Relaxed surfaces of Al8CON6 (Pmn21)

Miller indices refer to the conventional cell with roughly a = 6.2 Å, b = 10.9 Å, c = 5.0 Å. A slab's termination, or an adsorbate's site, needn't be the most stable one. Unless it was free, the lattice is the bulk crystal's, which may come from another functional.

A (110) slab (32 Al, 4 C, 24 N and 4 O atoms), relaxed in r2SCAN:
64
Lattice="4.996 0 0 0 12.5386 0 0 0 23.0015" pbc="T T F"
N 4.367 0.711 7.043
N 4.396 6.986 7.017
O 4.362 3.894 7.125
N 4.382 10.124 7.066
Al 2.606 0.714 7.224
Al 2.623 3.896 7.304
Al 2.649 7.019 7.262
Al 2.631 10.133 7.266
Al 4.976 8.561 7.798
Al 4.971 11.7 7.806
Al 4.943 2.247 7.853
C 1.863 2.325 7.867
N 1.884 5.462 7.853
Al 4.986 5.47 7.868
N 1.886 8.565 7.885
N 1.879 11.676 7.891
Al 2.507 2.221 9.702
N 4.388 2.255 9.747
C 4.393 5.382 9.728
Al 2.508 8.591 9.731
N 4.398 8.582 9.699
Al 2.505 11.701 9.73
N 4.399 11.695 9.699
Al 2.465 5.455 9.757
Al 4.987 7.008 10.514
N 1.896 0.71 10.628
Al 4.985 0.691 10.597
O 1.88 3.783 10.633
Al 4.934 3.805 10.609
N 1.884 7.045 10.587
N 1.899 10.141 10.588
Al 4.988 10.139 10.564
Al 2.49 0.681 12.438
N 4.397 0.68 12.414
N 4.382 3.775 12.415
Al 2.436 7.015 12.392
O 4.378 7.037 12.369
Al 2.487 10.129 12.405
N 4.394 10.11 12.373
Al 2.489 3.812 12.488
Al 4.963 5.365 13.244
Al 0.01 2.229 13.271
N 1.9 2.239 13.303
C 1.895 5.438 13.273
Al 0.009 8.599 13.3
N 1.89 8.566 13.255
Al 0.007 11.657 13.271
N 1.901 11.664 13.302
N 4.384 2.255 15.116
Al 2.488 5.351 15.133
N 4.382 5.358 15.148
C 4.361 8.495 15.135
Al 2.445 8.573 15.149
N 4.377 11.683 15.11
Al 2.478 2.26 15.204
Al 2.473 11.659 15.195
Al 0.133 0.687 15.736
Al 0.151 3.801 15.739
Al 0.125 6.924 15.697
Al 0.108 10.106 15.777
N 1.884 0.696 15.936
O 1.864 6.926 15.876
N 1.898 3.834 15.984
N 1.869 10.11 15.959

A (210) slab (64 Al, 8 C, 48 N and 8 O atoms), relaxed in r2SCAN:
128
Lattice="4.996 0 0 0 22.6402 0 0 0 27.8959" pbc="T T F"
N 4.365 22.075 6.937
Al 2.595 21.967 7.116
N 1.882 20.341 7.447
Al 0.127 20.59 7.571
O 4.362 2.55 7.785
Al 2.618 2.502 7.952
C 1.878 0.824 8.08
Al 4.948 0.783 8.069
N 4.394 5.595 8.455
Al 2.644 5.564 8.694
N 1.885 3.898 8.868
Al 4.984 3.91 8.893
Al 2.489 19.83 9.111
N 4.397 19.899 9.162
N 4.378 8.639 9.28
Al 2.625 8.6 9.469
Al 4.972 6.939 9.594
N 1.884 6.921 9.672
Al 2.504 0.267 9.848
N 1.895 18.225 9.785
N 4.395 0.304 9.912
Al 0.136 18.395 9.912
N 4.361 11.688 10.027
Al 2.598 11.649 10.197
N 1.876 9.952 10.449
Al 4.966 9.996 10.378
Al 0.005 21.249 10.432
N 1.908 21.224 10.424
Al 2.466 3.434 10.715
C 4.396 3.366 10.676
O 4.351 14.776 10.901
O 1.885 1.58 11.14
Al 4.937 1.614 11.13
Al 2.601 14.737 11.059
Al 4.936 12.986 11.182
C 1.858 13.063 11.206
N 4.398 6.494 11.444
Al 2.506 6.498 11.471
Al 2.502 17.802 11.455
N 4.4 17.776 11.477
Al 4.985 4.76 11.839
N 1.886 4.782 11.907
Al 0.007 16.066 12.039
N 1.893 16.103 12.015
Al 2.501 9.533 12.242
N 4.397 9.535 12.215
Al 2.5 20.788 12.158
N 4.408 20.78 12.168
N 1.898 7.801 12.678
Al 4.984 7.806 12.659
N 1.911 19.088 12.74
Al 0.009 19.086 12.752
N 4.39 1.143 12.865
Al 2.503 1.18 12.93
Al 2.501 12.528 12.97
N 4.386 12.554 13.028
Al 0.005 22.09 13.407
N 1.906 22.094 13.389
N 1.894 10.827 13.486
Al 4.981 10.818 13.456
O 4.379 4.346 13.64
Al 2.44 4.317 13.651
C 4.396 15.612 13.807
Al 2.468 15.7 13.813
Al 4.966 2.468 14.083
C 1.898 2.557 14.089
Al 4.938 13.852 14.245
O 1.881 13.823 14.256
N 4.392 7.342 14.41
Al 2.483 7.351 14.44
Al 2.503 18.719 14.489
N 4.404 18.715 14.507
Al 0.003 5.641 14.926
N 1.888 5.615 14.868
Al 0.005 16.988 14.966
N 1.892 17.026 15.031
Al 2.507 21.723 15.144
Al 2.486 10.362 15.236
N 4.396 10.367 15.218
N 4.409 21.72 15.156
Al 0.003 8.635 15.654
N 1.899 8.634 15.681
Al 0.002 20.021 15.738
N 1.91 20.029 15.727
Al 2.505 2.103 15.856
N 4.391 2.066 15.881
N 4.384 13.387 15.989
Al 2.487 13.408 16.057
Al 0.004 0.366 16.44
N 1.902 0.393 16.419
Al 0.008 11.67 16.425
N 1.9 11.675 16.452
C 4.356 5.106 16.69
Al 2.438 5.183 16.714
Al 0.103 3.432 16.837
Al 2.439 16.555 16.766
O 4.383 16.588 16.756
O 1.853 3.393 16.995
Al 4.964 14.735 17.18
C 1.898 14.803 17.22
N 4.374 8.217 17.447
Al 2.468 8.173 17.518
Al 2.503 19.56 17.464
N 4.406 19.584 17.472
Al 0.1 6.52 17.699
N 1.863 6.48 17.869
Al 0.006 17.902 18.048
N 1.897 17.864 17.983
Al 2.634 22.413 17.984
N 4.393 22.584 18.111
N 4.382 11.248 18.224
Al 2.474 11.23 18.302
Al 0.127 9.569 18.426
N 1.88 9.529 18.615
N 1.899 20.91 18.733
Al 4.987 20.979 18.785
Al 2.486 14.259 19.003
N 4.383 14.271 19.028
Al 0.146 12.604 19.202
N 1.896 12.574 19.441
C 4.376 17.345 19.816
Al 2.45 17.386 19.827
Al 0.12 15.667 19.944
O 1.864 15.618 20.11
Al 2.625 20.219 20.325
N 4.38 20.467 20.449
Al 0.097 18.842 20.78
N 1.867 18.734 20.958

A (010) slab (16 Al, 2 C, 12 N and 2 O atoms), relaxed in r2SCAN:
32
Lattice="4.996 0 0 0 6.226 0 0 0 23.0756" pbc="T T F"
C 1.898 0 6.862
Al 0.058 0 7.156
O 1.849 3.113 7.289
Al 0.116 3.113 7.383
Al 2.471 1.481 7.878
Al 2.471 4.745 7.878
N 4.37 1.582 7.959
N 4.37 4.644 7.959
N 1.905 1.563 9.747
N 1.905 4.663 9.747
Al 0.012 1.548 9.788
Al 0.012 4.678 9.788
Al 2.49 0 10.619
N 4.397 0 10.642
Al 2.499 3.113 10.622
N 4.405 3.113 10.648
N 1.907 0 12.427
N 1.899 3.113 12.434
Al 0.001 0 12.453
Al 4.988 3.113 12.456
Al 2.51 1.565 13.288
N 4.403 1.55 13.328
Al 2.51 4.661 13.288
N 4.403 4.676 13.328
N 1.872 1.531 15.116
N 1.872 4.695 15.116
Al 4.969 1.632 15.198
Al 4.969 4.594 15.198
Al 2.614 0 15.693
O 4.347 0 15.787
Al 2.556 3.113 15.919
C 4.396 3.113 16.214

A (100) slab (32 Al, 4 C, 24 N and 4 O atoms), relaxed in r2SCAN:
64
Lattice="4.996 0 0 0 10.8836 0 0 0 26.4128" pbc="T T F"
N 1.874 7.228 6.959
N 4.356 9.034 6.965
Al 0.12 7.432 7.149
Al 2.586 8.881 7.103
Al 2.482 6.271 8.412
Al 4.94 10.001 8.432
N 4.391 6.323 8.483
C 1.87 10.042 8.451
N 1.89 4.54 8.597
O 4.35 0.897 8.671
Al 2.596 0.81 8.807
Al 0.131 4.668 8.769
Al 2.496 9.017 9.999
Al 0.004 1.82 10.132
N 1.892 1.857 10.112
N 4.397 3.619 10.086
Al 2.497 3.652 10.072
N 1.903 7.236 10.067
Al 4.995 7.258 10.083
N 4.389 9.035 10.074
Al 2.494 6.321 11.604
N 4.404 6.31 11.613
O 1.882 9.907 11.611
Al 4.939 9.944 11.615
C 4.396 0.874 11.693
Al 2.467 0.962 11.723
Al 0.005 4.516 11.684
N 1.908 4.522 11.671
N 4.388 8.999 13.143
Al 0 1.863 13.204
Al 2.498 3.666 13.241
Al 0 7.218 13.172
N 1.902 7.229 13.155
Al 2.498 9.02 13.209
N 1.89 1.885 13.27
N 4.4 3.655 13.257
Al 2.503 6.368 14.729
N 4.406 6.362 14.742
Al 4.965 9.921 14.69
C 1.898 10.01 14.72
Al 2.441 0.94 14.798
O 4.38 0.976 14.802
N 1.906 4.574 14.8
Al 4.992 4.563 14.809
N 1.891 1.849 16.339
Al 2.497 3.625 16.33
N 4.401 3.647 16.346
Al 4.995 7.232 16.341
N 1.899 7.264 16.326
N 4.39 9.026 16.301
Al 2.502 9.064 16.281
Al 4.994 1.867 16.414
Al 2.629 6.216 17.644
Al 0.098 10.074 17.606
O 1.852 9.986 17.742
N 4.388 6.344 17.816
N 1.893 4.561 17.93
C 4.368 0.842 17.961
Al 2.442 0.882 17.981
Al 4.98 4.613 18
Al 0.088 2.003 19.31
Al 2.618 3.452 19.264
N 1.858 1.849 19.448
N 4.372 3.656 19.454

A (110) slab (48 Al, 6 C, 36 N and 6 O atoms), relaxed in r2SCAN with the first 48 atoms held:
96
Lattice="4.996 0 0 0 12.5386 0 0 0 28.4057" pbc="T T F"
Al 0.011 6.998 10.541
Al 0.009 0.695 10.618
N 1.911 0.707 10.625
O 1.893 3.785 10.637
Al 4.955 3.818 10.619
N 1.902 7.043 10.59
Al 0.011 10.136 10.59
N 1.913 10.141 10.588
Al 2.509 0.684 12.411
N 4.411 0.679 12.414
N 4.4 3.777 12.411
Al 2.457 7.003 12.383
O 4.391 7.035 12.364
Al 2.507 10.126 12.384
N 4.409 10.113 12.376
Al 2.509 3.822 12.46
Al 0.009 2.235 13.311
N 1.911 2.235 13.297
Al 4.972 5.35 13.328
C 1.904 5.433 13.281
Al 0.011 8.588 13.32
N 1.902 8.568 13.257
Al 0.007 11.661 13.304
N 1.912 11.667 13.301
N 4.41 2.245 15.105
Al 2.505 2.25 15.101
Al 2.509 5.324 15.085
N 4.4 5.343 15.149
C 4.402 8.479 15.125
Al 2.474 8.562 15.077
Al 2.507 11.676 15.095
N 4.409 11.677 15.109
Al 0.011 10.09 15.946
Al 0.011 0.689 15.994
N 1.913 0.694 15.992
Al 0.009 3.786 16.022
N 1.911 3.798 16.029
O 1.893 6.876 16.041
Al 4.955 6.909 16.023
N 1.902 10.134 15.994
Al 2.507 0.678 17.788
N 4.409 0.666 17.78
Al 2.509 3.775 17.815
N 4.411 3.771 17.818
N 4.4 6.869 17.816
Al 2.457 10.094 17.787
O 4.391 10.127 17.768
Al 2.509 6.914 17.864
N 4.415 6.99 7.019
N 4.387 0.709 7.052
O 4.382 3.894 7.126
N 4.401 10.123 7.078
Al 2.625 0.714 7.227
Al 2.643 3.896 7.303
Al 2.668 7.022 7.26
Al 2.65 10.132 7.27
N 1.903 5.463 7.85
Al 4.994 8.56 7.814
Al 4.989 11.699 7.82
Al 4.961 2.247 7.862
C 1.882 2.326 7.869
Al 0.008 5.472 7.868
N 1.906 8.565 7.891
N 1.899 11.676 7.894
Al 2.531 2.221 9.7
C 4.412 5.386 9.725
Al 2.487 5.46 9.747
Al 2.531 8.588 9.733
N 4.42 8.577 9.715
Al 2.528 11.7 9.727
N 4.42 11.694 9.712
N 4.41 2.258 9.755
Al 0.03 2.212 18.678
N 1.922 2.218 18.693
Al 0.033 5.324 18.673
N 1.922 5.334 18.691
C 1.914 8.526 18.68
Al 4.985 8.452 18.659
Al 0.033 11.691 18.705
N 1.912 11.653 18.65
N 4.397 2.236 20.511
N 4.404 5.347 20.514
Al 2.506 8.44 20.538
C 4.38 11.586 20.536
Al 2.463 11.664 20.544
Al 2.491 2.212 20.585
Al 2.496 5.352 20.592
N 4.401 8.448 20.556
Al 0.152 3.78 21.136
Al 0.17 6.89 21.146
Al 0.145 10.016 21.103
Al 0.127 0.659 21.179
N 1.903 3.789 21.328
O 1.884 10.018 21.28
N 1.889 0.664 21.353
N 1.917 6.922 21.387
